Relaxed point defects in Cu2HgSiSeS3 (Cm)

Each is one defect in a periodic cell, named by the atoms that it adds and removes. Nearby atoms may have rearranged, and its site needn't be the most stable one. Unless it was free, the lattice is the bulk crystal's, which may come from another functional.

Cu in place of one Hg atom (Cu13Hg5S18Se6Si6, charge -1), relaxed in r2SCAN:
48
Lattice="3.851 -7.823 -5.2205 3.9926 -7.823 5.2045 -7.8436 -7.823 0.016" pbc="T T T"
S 1.883 -9.527 -4.03
S -2.034 -13.6 -3.905
Cu -1.919 -15.734 -2.714
Si -2.066 -11.812 -2.742
Hg 1.971 -11.797 -2.653
Hg -1.92 -7.941 -2.661
Si 1.935 -7.831 -2.711
Hg -5.866 -11.807 -2.644
S 0.037 -15.629 -1.476
Se 3.811 -7.802 -1.445
Se -0.277 -19.551 -1.268
Se 3.584 -15.63 -1.295
S -3.696 -11.713 -1.309
Se -0.286 -11.715 -1.295
S 4.153 -11.706 -1.329
Se -4.188 -7.798 -1.307
S 0.264 -7.798 -1.319
Se -0.274 -3.865 -1.288
Cu -0.047 -17.44 -0.054
Cu 0.013 -13.828 -0.061
Cu 3.935 -9.805 -0.058
Cu 3.937 -17.696 -0.003
Cu -3.942 -13.629 -0.038
Cu 3.892 -13.58 -0.002
Cu -3.963 -9.861 0.029
Cu -0.034 -9.664 0.01
Cu 0.026 -5.945 0.001
Cu -3.975 -5.758 0.042
Cu 0.056 -21.624 0.052
Cu 0.023 -1.82 0.054
S 1.912 -17.933 1.111
S -1.982 -13.964 1.14
S 5.859 -13.972 1.127
S 1.944 -10.041 1.137
S -1.988 -6.146 1.139
S -1.984 -17.359 1.188
S 1.927 -13.451 1.181
S -1.998 -9.533 1.18
S 1.96 -5.565 1.172
S -5.892 -9.897 1.289
Si -1.99 -15.655 2.479
Si 1.937 -11.74 2.471
Si -2.073 -7.835 2.494
Si 1.947 -3.849 2.475
Hg -1.906 -11.796 2.56
Hg 1.994 -7.835 2.553
S -3.636 -15.617 3.878
S 0.292 -11.717 3.879

Cu in place of one Si atom (Cu13Hg6S18Se6Si5, charge -3), loosely relaxed in r2SCAN:
48
Lattice="3.851 -7.823 -5.2205 3.9926 -7.823 5.2045 -7.8436 -7.823 0.016" pbc="T T T"
S -2.016 -13.491 -4.021
S 1.889 -9.568 -3.964
Hg 2.006 -12.041 -2.798
Si -2.019 -11.795 -2.73
Hg -1.94 -7.903 -2.663
Si 1.879 -7.838 -2.746
Hg 1.965 -4.007 -2.651
Hg -1.793 -15.751 -2.445
S -3.689 -11.762 -1.352
Se -0.262 -19.554 -1.292
Se -0.23 -11.749 -1.327
S 4.138 -11.702 -1.332
Se -4.197 -7.809 -1.298
S 0.247 -7.773 -1.345
Se 3.644 -7.793 -1.315
Se -0.281 -3.841 -1.327
S 0.237 -15.617 -1.152
Se 3.597 -15.614 -1.235
Cu -0.018 -9.666 -0.051
Cu -3.94 -5.698 -0.052
Cu 0.047 -21.61 0.001
Cu 3.95 -17.631 -0.001
Cu -0.044 -17.497 0.04
Cu -3.964 -13.586 0.031
Cu 3.901 -13.604 -0.016
Cu -3.921 -9.906 -0.022
Cu 3.932 -9.857 -0.018
Cu 0.028 -5.925 -0.017
Cu -0.03 -1.844 0.04
Cu -0.002 -13.767 0.07
S -1.982 -9.537 1.023
S -1.99 -6.121 0.959
S 5.885 -13.968 1.128
S 1.934 -10.009 1.12
S 1.929 -17.919 1.151
S -2.012 -17.379 1.229
S -2.028 -13.958 1.206
S 1.952 -13.409 1.211
S -5.902 -10.038 1.18
S 1.934 -5.619 1.207
Hg -1.908 -11.569 2.329
Cu -2.078 -7.814 2.437
Si -1.988 -15.658 2.494
Si 1.903 -11.684 2.465
Si 1.94 -3.918 2.495
Hg 1.929 -7.904 2.796
S 0.249 -11.654 3.829
S -3.6 -15.643 3.915

Cu in place of one Si atom (Cu13Hg6S18Se6Si5, charge -2, atomic moments summing to 0.9 μB), loosely relaxed in r2SCAN:
48
Lattice="3.851 -7.823 -5.2205 3.9926 -7.823 5.2045 -7.8436 -7.823 0.016" pbc="T T T"
S -2.018 -13.485 -4.012
S 1.903 -9.585 -3.971
Hg 2.002 -12.047 -2.787
Si 1.894 -7.851 -2.751
Si -2.029 -11.788 -2.724
Hg -1.944 -7.901 -2.653
Hg 1.959 -4 -2.66
Hg -1.824 -15.742 -2.468
S 0.256 -7.777 -1.36
Se -0.268 -19.544 -1.294
S -3.694 -11.752 -1.34
Se -0.23 -11.759 -1.317
S 4.133 -11.706 -1.341
Se -4.212 -7.799 -1.305
Se 3.647 -7.796 -1.302
Se -0.283 -3.845 -1.314
S 0.211 -15.618 -1.154
Se 3.61 -15.63 -1.216
Cu -0.001 -9.686 -0.08
Cu -3.941 -5.698 -0.057
Cu 0.053 -21.599 -0.004
Cu 3.957 -17.653 0.009
Cu -3.965 -13.587 0.033
Cu 3.911 -13.595 -0.011
Cu -3.882 -9.892 -0.035
Cu 3.928 -9.864 -0.021
Cu 0.017 -5.916 -0.038
Cu -0.007 -1.836 0.041
Cu -0.052 -17.501 0.052
Cu -0.022 -13.776 0.077
S -1.994 -6.152 0.946
S -1.943 -9.503 1.01
S 5.891 -13.975 1.126
S 1.942 -10.017 1.133
S 1.933 -17.913 1.158
S -2.017 -17.364 1.224
S -2.033 -13.929 1.215
S 1.949 -13.423 1.202
S -5.88 -10.038 1.177
S 1.932 -5.628 1.208
Hg -1.925 -11.549 2.372
Si -2.008 -15.642 2.494
Si 1.908 -11.701 2.464
Cu -2.077 -7.814 2.461
Si 1.936 -3.92 2.483
Hg 1.928 -7.911 2.777
S 0.25 -11.661 3.827
S -3.617 -15.635 3.915

Hg in place of one S atom (Cu12Hg7S17Se6Si6, charge +2), relaxed in r2SCAN:
48
Lattice="3.851 -7.823 -5.2205 3.9926 -7.823 5.2045 -7.8436 -7.823 0.016" pbc="T T T"
Hg -2.042 -13.524 -4.276
S 1.883 -9.495 -4.056
Si 1.856 -7.798 -2.768
Hg 1.959 -11.707 -2.655
Si -2.064 -11.528 -2.609
Hg -1.927 -15.988 -2.501
Se -0.285 -19.488 -1.298
S 0.226 -15.565 -1.327
Se 3.611 -15.59 -1.27
S -3.727 -11.655 -1.297
Se -0.275 -11.652 -1.259
S 4.14 -11.666 -1.337
S 0.233 -7.797 -1.343
Se 3.663 -7.708 -1.348
Se -0.275 -3.917 -1.309
Se -4.25 -7.856 -1.249
Cu -0.437 -21.693 -0.4
Cu -3.511 -5.829 -0.385
Cu 3.96 -9.763 -0.072
Cu 3.921 -17.641 0.015
Cu 0.022 -17.427 0.008
Cu 0.001 -13.733 -0.013
Cu -3.937 -13.532 0.007
Cu 3.876 -13.515 -0.025
Cu 0.013 -9.602 0.046
Cu 0.04 -5.969 -0.014
Cu -0.037 -1.914 -0.008
Cu -3.901 -9.873 0.08
S -1.985 -13.917 1.144
S 5.808 -13.891 1.147
S -5.92 -10.106 1.112
S 1.986 -10.003 1.111
S 1.945 -17.77 1.179
S -1.961 -17.311 1.155
S 1.924 -13.386 1.156
S -1.961 -9.496 1.189
S -1.932 -6.077 1.177
S 1.958 -5.639 1.175
Si -2.011 -15.617 2.445
Hg -1.901 -19.514 2.535
Hg -1.885 -11.759 2.547
Si 1.956 -11.682 2.452
Hg 1.948 -7.858 2.545
Si -1.98 -7.797 2.481
Si 1.908 -3.945 2.469
Hg 2.023 -15.514 2.6
S -3.64 -15.723 3.854
S 0.299 -11.634 3.863

Hg in place of one S atom (Cu12Hg7S17Se6Si6, charge -2), loosely relaxed in r2SCAN:
48
Lattice="3.851 -7.823 -5.2205 3.9926 -7.823 5.2045 -7.8436 -7.823 0.016" pbc="T T T"
Hg -2.132 -13.277 -4.25
S 1.824 -9.445 -4.019
Hg -1.435 -15.601 -3.143
Hg 1.737 -11.742 -2.685
Si 1.927 -7.761 -2.696
Si 1.888 -15.604 -2.641
Hg -5.707 -11.725 -2.616
Si -2.155 -11.531 -2.569
Se -4.167 -8.07 -1.466
Se -0.476 -19.405 -1.439
S 3.963 -11.717 -1.421
Se 3.779 -7.722 -1.45
Se -0.173 -3.878 -1.373
Se 3.706 -15.566 -1.258
S 0.234 -7.739 -1.343
Se -0.346 -11.538 -1.155
S 0.372 -15.55 -1.141
S -3.722 -11.56 -1.084
Cu -0.417 -21.676 -0.525
Cu -3.566 -5.995 -0.458
Cu 3.929 -9.789 -0.206
Cu 3.862 -17.639 0.035
Cu 0.02 -17.509 -0.014
Cu -3.955 -13.576 -0.019
Cu -0.037 -13.64 0.012
Cu 3.941 -13.511 0.003
Cu -0.007 -5.904 -0.016
Cu -0.157 -1.85 -0.046
Cu -0.088 -9.494 0.134
Cu -3.92 -9.809 0.377
S -2.007 -17.429 1.054
S -2.005 -13.98 1.14
S 5.893 -13.876 1.129
S 1.941 -13.262 1.126
S -6.1 -10.124 1.073
S 1.996 -9.962 1.053
S 1.917 -5.61 1.144
S 1.921 -17.682 1.226
S -1.975 -6.095 1.167
S -1.953 -9.536 1.432
Si -1.992 -15.749 2.344
Hg 2.136 -15.447 2.389
Hg 1.943 -7.81 2.424
Si 1.755 -3.884 2.42
Si 2.023 -11.585 2.455
Hg -1.874 -12.842 3.514
S -3.67 -15.777 3.724
S 0.503 -11.588 3.903

Hg in place of one S atom (Cu12Hg7S17Se6Si6, charge -4), loosely relaxed in r2SCAN:
48
Lattice="3.851 -7.823 -5.2205 3.9926 -7.823 5.2045 -7.8436 -7.823 0.016" pbc="T T T"
Hg -2.004 -13.177 -4.134
S 1.858 -9.64 -4.002
Hg -1.607 -15.625 -3.133
Hg 1.751 -11.832 -2.669
Si 1.818 -7.902 -2.723
Si 1.832 -15.628 -2.623
Si -2.063 -11.479 -2.404
Se -0.445 -19.349 -1.561
Se 0.123 -3.942 -1.64
S 3.988 -11.756 -1.377
Se -4.254 -8.105 -1.407
Se 3.668 -7.753 -1.438
Se 3.642 -15.611 -1.265
S 0.202 -7.841 -1.26
S 0.309 -15.557 -1.133
Se -0.222 -11.531 -1.03
S -3.579 -11.54 -0.895
Cu -0.374 -21.577 -0.361
Cu -3.614 -6.037 -0.387
Cu 3.908 -9.811 -0.185
Cu -0.196 -1.986 -0.239
Cu -0.022 -5.833 -0.132
Cu -3.978 -13.589 -0.025
Cu 3.702 -13.546 -0.011
Cu 3.848 -17.645 0.083
Cu -0.03 -17.502 0.105
Cu -0.117 -13.678 0.068
Cu -0.076 -9.532 0.288
Cu -4.015 -9.81 0.486
S 5.572 -14.247 1.031
S -2.092 -17.393 1.118
S -6.209 -10.142 1.066
S 2.028 -9.96 1.147
S 1.871 -5.632 1.135
S -2.06 -13.938 1.225
S 1.841 -13.273 1.204
S -1.962 -6.143 1.162
S 1.954 -17.608 1.337
S -2.008 -9.551 1.469
Hg -0.696 -19.89 1.718
Si -2.058 -15.74 2.371
Si 1.737 -3.904 2.403
Si 2.143 -11.597 2.544
Hg 1.948 -7.778 2.5
Hg 2.072 -15.376 2.568
Hg -1.834 -12.808 3.607
S -3.697 -15.703 3.81
S 0.606 -11.599 3.972

Hg in place of one S atom (Cu12Hg7S17Se6Si6, charge +1, atomic moments summing to 0.7 μB), loosely relaxed in r2SCAN:
48
Lattice="3.851 -7.823 -5.2205 3.9926 -7.823 5.2045 -7.8436 -7.823 0.016" pbc="T T T"
Hg -2.062 -13.555 -4.222
S 1.878 -9.494 -4.032
Hg -1.914 -15.859 -2.742
Si -2.062 -11.509 -2.698
Si 1.872 -7.803 -2.727
Hg 1.923 -11.717 -2.613
Se -0.285 -19.509 -1.275
S 0.212 -15.575 -1.328
Se 3.625 -15.578 -1.267
S 4.139 -11.701 -1.341
S -3.689 -11.634 -1.291
Se -0.302 -11.624 -1.254
Se -4.233 -7.874 -1.294
S 0.237 -7.777 -1.321
Se 3.685 -7.753 -1.338
Se -0.275 -3.917 -1.313
Cu -0.447 -21.73 -0.39
Cu -3.533 -5.848 -0.386
Cu 3.936 -9.809 -0.07
Cu 3.929 -17.634 0.017
Cu 0.015 -17.423 0.006
Cu -0.006 -13.724 -0.03
Cu -3.929 -13.54 -0.026
Cu 3.893 -13.525 0.01
Cu 0.034 -5.95 0.012
Cu -0.054 -1.908 0.006
Cu -3.898 -9.858 0.095
Cu -0.003 -9.591 0.055
S -1.975 -17.328 1.136
S -1.985 -13.921 1.145
S 1.911 -13.363 1.147
S -5.931 -10.176 1.093
S 1.97 -10.001 1.128
S 1.949 -17.663 1.172
S 5.823 -13.894 1.183
S -1.967 -9.488 1.216
S -1.949 -6.077 1.187
S 1.977 -5.659 1.171
Si -2.002 -15.638 2.432
Si 1.95 -11.679 2.462
Hg 1.958 -7.85 2.539
Si -1.989 -7.788 2.51
Si 1.916 -3.966 2.472
Hg -1.852 -19.513 2.588
Hg 2.052 -15.489 2.574
Hg -1.892 -11.763 2.558
S -3.637 -15.746 3.832
S 0.297 -11.64 3.882

Hg in place of one S atom (Cu12Hg7S17Se6Si6, charge -1, atomic moments summing to 0.7 μB), loosely relaxed in r2SCAN:
48
Lattice="3.851 -7.823 -5.2205 3.9926 -7.823 5.2045 -7.8436 -7.823 0.016" pbc="T T T"
Hg -2.146 -13.34 -4.196
S 1.842 -9.454 -4.017
Hg -1.501 -15.674 -3.205
Hg 1.78 -11.742 -2.661
Si 1.936 -7.766 -2.704
Hg -5.738 -11.725 -2.606
Si -2.155 -11.478 -2.618
Se 3.812 -7.715 -1.468
Se -0.419 -19.411 -1.372
S 4.017 -11.71 -1.407
Se -4.169 -8.029 -1.45
Se -0.204 -3.884 -1.367
Se 3.669 -15.544 -1.262
S 0.272 -7.739 -1.314
S 0.285 -15.519 -1.239
Se -0.349 -11.545 -1.195
S -3.715 -11.558 -1.124
Cu -0.409 -21.696 -0.511
Cu -3.638 -5.95 -0.423
Cu 3.919 -9.77 -0.193
Cu 3.893 -17.607 0.033
Cu 0.012 -17.42 -0.013
Cu -3.941 -13.569 -0.022
Cu -0.038 -13.643 0.004
Cu 3.932 -13.499 0.007
Cu 0.007 -5.9 0.004
Cu -0.141 -1.862 -0.035
Cu -0.091 -9.52 0.134
Cu -3.913 -9.806 0.33
S -2.008 -17.425 1.059
S -2.005 -13.98 1.146
S 5.882 -13.88 1.139
S 1.921 -13.296 1.128
S -6.066 -10.185 1.059
S 1.982 -9.975 1.069
S 1.926 -17.63 1.199
S -1.983 -6.091 1.155
S 1.95 -5.655 1.166
S -1.961 -9.55 1.414
Si -1.989 -15.751 2.35
Si 1.998 -11.618 2.449
Si 1.81 -3.933 2.432
Hg 2.159 -15.436 2.472
Si -1.977 -7.783 2.542
Hg 1.933 -7.847 2.476
Hg -1.865 -12.765 3.44
S -3.652 -15.78 3.742
S 0.456 -11.583 3.918

Hg in place of one S atom (Cu12Hg7S17Se6Si6, charge -3, atomic moments summing to 0.7 μB), loosely relaxed in r2SCAN:
48
Lattice="3.851 -7.823 -5.2205 3.9926 -7.823 5.2045 -7.8436 -7.823 0.016" pbc="T T T"
Hg -2.044 -13.223 -4.128
S 1.858 -9.58 -4.008
Hg -1.503 -15.643 -3.128
Hg 1.725 -11.798 -2.685
Si 1.868 -7.862 -2.71
Si 1.853 -15.631 -2.609
Si -2.124 -11.507 -2.403
Se 0.094 -3.935 -1.618
Se -0.464 -19.367 -1.526
Se 3.731 -7.711 -1.46
S 3.952 -11.734 -1.377
Se -4.228 -8.091 -1.42
S 0.23 -7.819 -1.28
Se 3.666 -15.619 -1.243
S 0.33 -15.592 -1.11
Se -0.275 -11.565 -1.052
S -3.694 -11.539 -0.94
Cu -0.383 -21.575 -0.398
Cu -3.579 -6.029 -0.393
Cu 3.877 -9.771 -0.199
Cu -0.192 -1.983 -0.22
Cu -0.026 -5.833 -0.117
Cu -3.977 -13.576 0.017
Cu 3.753 -13.541 -0.012
Cu 3.863 -17.679 0.078
Cu -0.016 -17.555 0.125
Cu -0.097 -13.706 0.069
Cu -0.097 -9.538 0.237
Cu -4.009 -9.807 0.483
S -2.102 -17.384 1.093
S 5.661 -14.128 1.051
S -6.209 -10.134 1.09
S 1.996 -9.972 1.126
S -2.046 -13.938 1.227
S 1.863 -13.29 1.194
S -1.954 -6.135 1.183
S 1.864 -5.636 1.158
S 1.959 -17.664 1.327
S -2.004 -9.553 1.464
Hg -0.8 -19.807 1.78
Si -2.047 -15.743 2.375
Si 1.711 -3.906 2.42
Hg 2.102 -15.411 2.532
Si 2.129 -11.61 2.532
Hg 1.949 -7.809 2.485
Hg -1.844 -12.831 3.617
S -3.691 -15.717 3.803
S 0.577 -11.62 3.956

Hg in place of one Se atom (Cu12Hg7S18Se5Si6, charge +2), relaxed in r2SCAN:
48
Lattice="3.851 -7.823 -5.2205 3.9926 -7.823 5.2045 -7.8436 -7.823 0.016" pbc="T T T"
S -2.095 -13.456 -4.01
S 1.869 -9.56 -4.039
Hg -1.618 -15.699 -2.892
Si 1.688 -7.827 -2.857
Hg 1.864 -11.859 -2.698
Si -2.061 -11.746 -2.697
Hg 1.912 -3.989 -2.638
S 4.084 -11.681 -1.411
Se -0.3 -19.516 -1.288
S 0.302 -15.618 -1.282
Se 3.685 -15.61 -1.294
S -3.741 -11.708 -1.328
Se -0.304 -11.728 -1.26
Se -4.23 -7.807 -1.253
S 0.198 -7.806 -1.342
Se -0.301 -3.89 -1.282
Hg 3.717 -7.789 -1.194
Cu 3.871 -13.509 -0.063
Cu -0.003 -21.576 -0.034
Cu 3.938 -17.697 -0.049
Cu 0.029 -17.483 0.007
Cu 0.051 -13.778 0.008
Cu -3.961 -9.88 0.035
Cu -0.051 -9.656 -0.032
Cu 0.02 -5.965 -0.035
Cu -3.971 -5.755 0.046
Cu -0.061 -1.832 -0.045
Cu 4.007 -10.143 0.239
Cu -3.823 -13.295 0.265
S 1.966 -17.903 1.143
S 5.835 -13.951 1.084
S 1.918 -10.051 1.118
S -5.98 -10.028 1.149
S -1.972 -6.162 1.124
S -1.927 -17.351 1.18
S -1.928 -13.987 1.161
S 1.962 -13.447 1.186
S -1.99 -9.529 1.184
S 1.953 -5.595 1.154
Si -2.005 -15.662 2.514
Hg 1.937 -15.709 2.496
Si 1.923 -11.748 2.482
Hg 2.037 -7.873 2.529
Si -1.934 -7.832 2.491
Si 1.927 -3.903 2.484
Hg -1.905 -11.739 2.575
S -3.653 -15.609 3.889
S 0.284 -11.735 3.884

Hg in place of one Se atom (Cu12Hg7S18Se5Si6, charge -2), loosely relaxed in r2SCAN:
48
Lattice="3.851 -7.823 -5.2205 3.9926 -7.823 5.2045 -7.8436 -7.823 0.016" pbc="T T T"
S 1.762 -9.525 -4.109
S -2.128 -13.486 -4.046
Si -2.083 -11.802 -2.789
Si 1.725 -7.821 -2.771
Hg 1.897 -11.711 -2.703
Hg 1.93 -4.161 -2.564
Hg -1.961 -15.509 -1.923
S 4.066 -11.567 -1.357
S 0.02 -7.823 -1.393
Se -0.394 -19.535 -1.313
Se -0.346 -11.778 -1.314
S -3.707 -11.721 -1.305
Se -0.362 -3.869 -1.314
S 0.546 -15.685 -1.22
Se -4.171 -7.807 -1.195
Hg 3.434 -7.778 -1.019
Cu 3.947 -17.597 -0.264
Cu 3.891 -13.645 -0.294
Cu -0.114 -9.665 -0.059
Cu -0.069 -5.965 -0.08
Cu -0.078 -21.615 -0.009
Cu -0.016 -17.555 0.013
Cu 0.053 -13.806 -0.008
Cu -3.977 -9.886 0.051
Cu -3.971 -5.783 0.112
Cu -0.052 -1.824 0.055
Cu -3.828 -13.255 0.406
Cu 4.017 -10.066 0.369
S 5.733 -13.956 1.039
S 1.776 -10.36 1.028
S 1.996 -17.942 1.074
S 2.03 -13.605 1.143
S 1.804 -5.305 1.102
S -5.934 -9.768 1.234
S -1.997 -9.528 1.189
S -1.985 -6.125 1.188
S -1.855 -13.944 1.29
S -1.852 -17.414 1.366
Hg 2.843 -7.839 1.609
Hg 1.899 -15.813 2.446
Si 1.871 -11.899 2.423
Si 1.829 -3.675 2.411
Si -1.799 -7.834 2.512
Si -1.955 -15.661 2.617
Hg -1.952 -11.678 2.665
Se 0.209 -7.809 3.533
S -3.652 -15.635 3.914
S 0.273 -11.818 3.883

Hg in place of one Se atom (Cu12Hg7S18Se5Si6, charge +1, atomic moments summing to 0.6 μB), loosely relaxed in r2SCAN:
48
Lattice="3.851 -7.823 -5.2205 3.9926 -7.823 5.2045 -7.8436 -7.823 0.016" pbc="T T T"
S 1.827 -9.523 -4.066
S -2.082 -13.466 -4.011
Hg 1.866 -11.774 -2.752
Si 1.718 -7.815 -2.778
Hg -1.717 -15.717 -2.688
Si -2.057 -11.753 -2.719
Hg 1.931 -4.054 -2.643
S 4.085 -11.685 -1.429
Se -0.314 -19.528 -1.3
S 0.357 -15.624 -1.264
Se 3.712 -15.601 -1.319
S -3.721 -11.712 -1.327
Se -0.299 -11.734 -1.278
S 0.119 -7.798 -1.345
Se -0.299 -3.864 -1.286
Se -4.225 -7.803 -1.246
Hg 3.771 -7.822 -1.224
Cu 3.903 -17.685 -0.063
Cu 3.866 -13.513 -0.071
Cu -0.013 -21.584 -0.016
Cu -0.008 -17.494 -0.002
Cu 0.047 -13.776 -0.001
Cu -3.944 -9.876 0.026
Cu -0.053 -9.66 -0.037
Cu 0.011 -5.95 -0.043
Cu -3.966 -5.747 0.045
Cu -0.063 -1.814 -0.014
Cu 4.022 -10.147 0.223
Cu -3.809 -13.308 0.254
S 1.941 -17.904 1.132
S 5.809 -13.954 1.076
S 1.925 -10.053 1.095
S -5.95 -10.028 1.141
S -1.975 -6.144 1.134
S 1.958 -5.602 1.129
S -1.921 -17.381 1.233
S -1.914 -13.99 1.179
S 1.96 -13.439 1.182
S -1.983 -9.526 1.19
Si -1.995 -15.67 2.525
Hg 1.942 -15.72 2.513
Si 1.929 -11.745 2.474
Hg 2.056 -7.876 2.493
Si -1.924 -7.822 2.486
Si 1.92 -3.901 2.454
Hg -1.911 -11.753 2.578
S -3.652 -15.608 3.886
S 0.285 -11.727 3.872

Hg in place of one Se atom (Cu12Hg7S18Se5Si6, charge -1, atomic moments summing to 0.7 μB), loosely relaxed in r2SCAN:
48
Lattice="3.851 -7.823 -5.2205 3.9926 -7.823 5.2045 -7.8436 -7.823 0.016" pbc="T T T"
S 1.76 -9.512 -4.097
S -2.117 -13.518 -3.994
Si -2.076 -11.799 -2.767
Si 1.672 -7.819 -2.753
Hg 1.896 -11.704 -2.721
Hg 1.95 -4.158 -2.582
Hg -1.896 -15.605 -1.974
Se 4.032 -15.624 -1.646
S 4.081 -11.6 -1.368
S -0.017 -7.81 -1.388
Se -0.372 -19.55 -1.307
Se -0.329 -11.771 -1.306
S -3.704 -11.719 -1.294
Se -0.337 -3.841 -1.314
S 0.55 -15.674 -1.203
Se -4.185 -7.802 -1.186
Hg 3.479 -7.784 -1.096
Cu 3.887 -13.633 -0.26
Cu 3.936 -17.603 -0.242
Cu -0.13 -9.67 -0.071
Cu -0.082 -5.945 -0.087
Cu -0.059 -21.617 0.008
Cu -0.017 -17.555 0.018
Cu 0.054 -13.799 -0.004
Cu -0.062 -1.803 0.042
Cu -3.985 -9.883 0.059
Cu -3.982 -5.761 0.111
Cu 4.029 -10.036 0.333
Cu -3.807 -13.311 0.362
S 1.814 -10.28 1.005
S 1.988 -17.948 1.085
S 5.74 -13.964 1.054
S 2.022 -13.547 1.148
S 1.844 -5.373 1.061
S -5.948 -9.835 1.234
S -2.004 -9.522 1.195
S -1.989 -6.119 1.185
S -1.856 -13.957 1.277
S -1.858 -17.406 1.356
Hg 2.701 -7.843 1.703
Hg 1.864 -15.794 2.435
Si 1.897 -11.849 2.436
Si 1.857 -3.744 2.427
Si -1.803 -7.823 2.508
Si -1.955 -15.661 2.613
Hg -1.935 -11.683 2.64
S -3.666 -15.62 3.894
S 0.282 -11.794 3.873

Si in place of one S atom (Cu12Hg6S17Se6Si7, charge -2), loosely relaxed in r2SCAN:
48
Lattice="3.851 -7.823 -5.2205 3.9926 -7.823 5.2045 -7.8436 -7.823 0.016" pbc="T T T"
Si -2.059 -13.418 -4.309
S 1.878 -9.543 -3.982
Hg -1.927 -15.327 -2.875
Si -2.07 -11.81 -2.751
Si 1.857 -7.846 -2.668
Hg -5.764 -11.865 -2.577
Hg 1.867 -11.837 -2.604
S 4.117 -11.737 -1.36
Se -0.362 -19.569 -1.307
S 0.272 -15.653 -1.254
Se 3.702 -15.636 -1.302
Se -4.184 -7.788 -1.308
S 0.168 -7.799 -1.325
Se 3.606 -7.813 -1.25
Se -0.252 -3.884 -1.317
Se -0.315 -11.666 -1.224
S -3.669 -11.624 -1.225
Cu -0.083 -21.654 -0.013
Cu 3.96 -17.692 0.015
Cu -0.026 -17.548 0.009
Cu 0.004 -13.759 -0.017
Cu 3.882 -13.591 -0.013
Cu -3.907 -13.546 -0.018
Cu 3.978 -9.891 -0.04
Cu -0.069 -9.625 0.049
Cu 0.04 -5.955 -0.006
Cu -3.845 -5.712 0.019
Cu -0.041 -1.832 0.007
Cu -3.919 -9.798 0.1
S 1.953 -17.872 1.123
S 1.951 -10.075 1.069
S -1.973 -17.393 1.205
S -1.977 -13.974 1.167
S 5.801 -13.989 1.165
S 1.939 -13.44 1.185
S -5.95 -10.01 1.18
S -1.929 -6.159 1.175
S 1.963 -5.607 1.16
S -1.985 -9.542 1.282
Si 1.972 -11.72 2.44
Hg 2.025 -7.893 2.444
Si 1.892 -3.881 2.426
Hg 2.016 -15.755 2.471
Si -1.988 -15.679 2.488
Si -1.988 -7.831 2.558
Hg -1.892 -11.864 2.708
S -3.674 -15.657 3.837
S 0.369 -11.687 3.86

Si in place of one S atom (Cu12Hg6S17Se6Si7, charge -1, atomic moments summing to 0.6 μB), loosely relaxed in r2SCAN:
48
Lattice="3.851 -7.823 -5.2205 3.9926 -7.823 5.2045 -7.8436 -7.823 0.016" pbc="T T T"
Si -2.084 -13.414 -4.307
S 1.87 -9.528 -3.987
Hg -1.862 -15.3 -2.844
Si -2.059 -11.761 -2.723
Si 1.889 -7.836 -2.67
Hg -5.804 -11.821 -2.573
Hg 1.908 -11.794 -2.603
Se -0.333 -19.547 -1.317
Se 3.672 -15.628 -1.288
S 4.124 -11.744 -1.343
Se -4.192 -7.875 -1.33
S 0.21 -7.788 -1.308
Se 3.665 -7.834 -1.282
Se -0.263 -3.887 -1.294
S 0.254 -15.67 -1.245
S -3.676 -11.675 -1.239
Se -0.295 -11.68 -1.231
Cu -0.094 -21.664 -0.129
Cu -3.859 -5.816 -0.131
Cu 3.939 -17.679 0.033
Cu -0.022 -17.549 0.031
Cu 0.012 -13.768 -0.012
Cu -3.934 -13.588 -0.01
Cu 3.905 -13.589 0.015
Cu 3.967 -9.888 -0.036
Cu -0.051 -9.632 0.044
Cu 0.012 -5.941 0.016
Cu -0.038 -1.847 0.031
Cu -3.934 -9.859 0.107
S 1.952 -10.063 1.104
S 1.943 -17.832 1.162
S -1.978 -17.396 1.196
S -1.983 -13.976 1.158
S 5.851 -13.969 1.166
S 1.941 -13.425 1.192
S -5.949 -10.008 1.208
S -1.986 -6.145 1.181
S 1.95 -5.609 1.173
S -1.985 -9.526 1.253
Si 1.893 -3.885 2.444
Si -1.997 -15.684 2.469
Hg 2.072 -15.691 2.493
Si 1.963 -11.716 2.47
Hg 1.991 -7.872 2.47
Hg -1.896 -11.839 2.626
Si -2.005 -7.831 2.554
S -3.67 -15.701 3.825
S 0.33 -11.68 3.878

Si in place of one Se atom (Cu12Hg6S18Se5Si7, charge -2), relaxed in r2SCAN:
48
Lattice="3.851 -7.823 -5.2205 3.9926 -7.823 5.2045 -7.8436 -7.823 0.016" pbc="T T T"
S 1.852 -9.512 -4.076
S -2.04 -13.386 -4.048
Si -2.043 -11.714 -2.772
Hg 1.992 -11.689 -2.692
Si 1.99 -7.838 -2.665
Hg -5.817 -11.919 -2.634
Hg -1.937 -7.873 -2.624
Hg -2.309 -15.773 -2.43
S 0.216 -15.625 -1.383
Se -0.308 -19.525 -1.303
Se 3.684 -15.622 -1.342
S -3.647 -11.664 -1.319
Se -0.267 -11.704 -1.32
S 4.143 -11.722 -1.321
Se -4.203 -7.785 -1.277
S 0.212 -7.804 -1.342
Se -0.27 -3.897 -1.311
Si 3.569 -7.801 -1.064
Cu -3.955 -13.617 -0.1
Cu 3.937 -9.802 -0.081
Cu 0.016 -21.59 0.011
Cu 3.922 -17.663 -0.034
Cu -0.054 -17.462 -0.02
Cu -0.009 -13.795 -0.038
Cu 3.888 -13.593 -0.01
Cu -3.867 -9.844 0.028
Cu -0.009 -9.658 -0.003
Cu 0.035 -5.964 -0.004
Cu -3.931 -5.754 0.04
Cu -0.024 -1.837 0.011
S 1.925 -17.826 1.115
S 5.837 -13.99 1.088
S -5.885 -10.104 1.09
S 1.94 -10.097 1.145
S -1.974 -17.391 1.24
S -1.99 -13.946 1.153
S 1.917 -13.45 1.167
S -1.953 -9.53 1.21
S -1.964 -6.123 1.164
S 1.961 -5.613 1.188
Si -1.981 -15.656 2.478
Si 1.924 -11.762 2.486
Hg 2.082 -7.88 2.464
Si -1.987 -7.818 2.5
Si 1.908 -3.903 2.453
Hg -1.886 -11.816 2.594
S -3.617 -15.616 3.889
S 0.307 -11.721 3.912
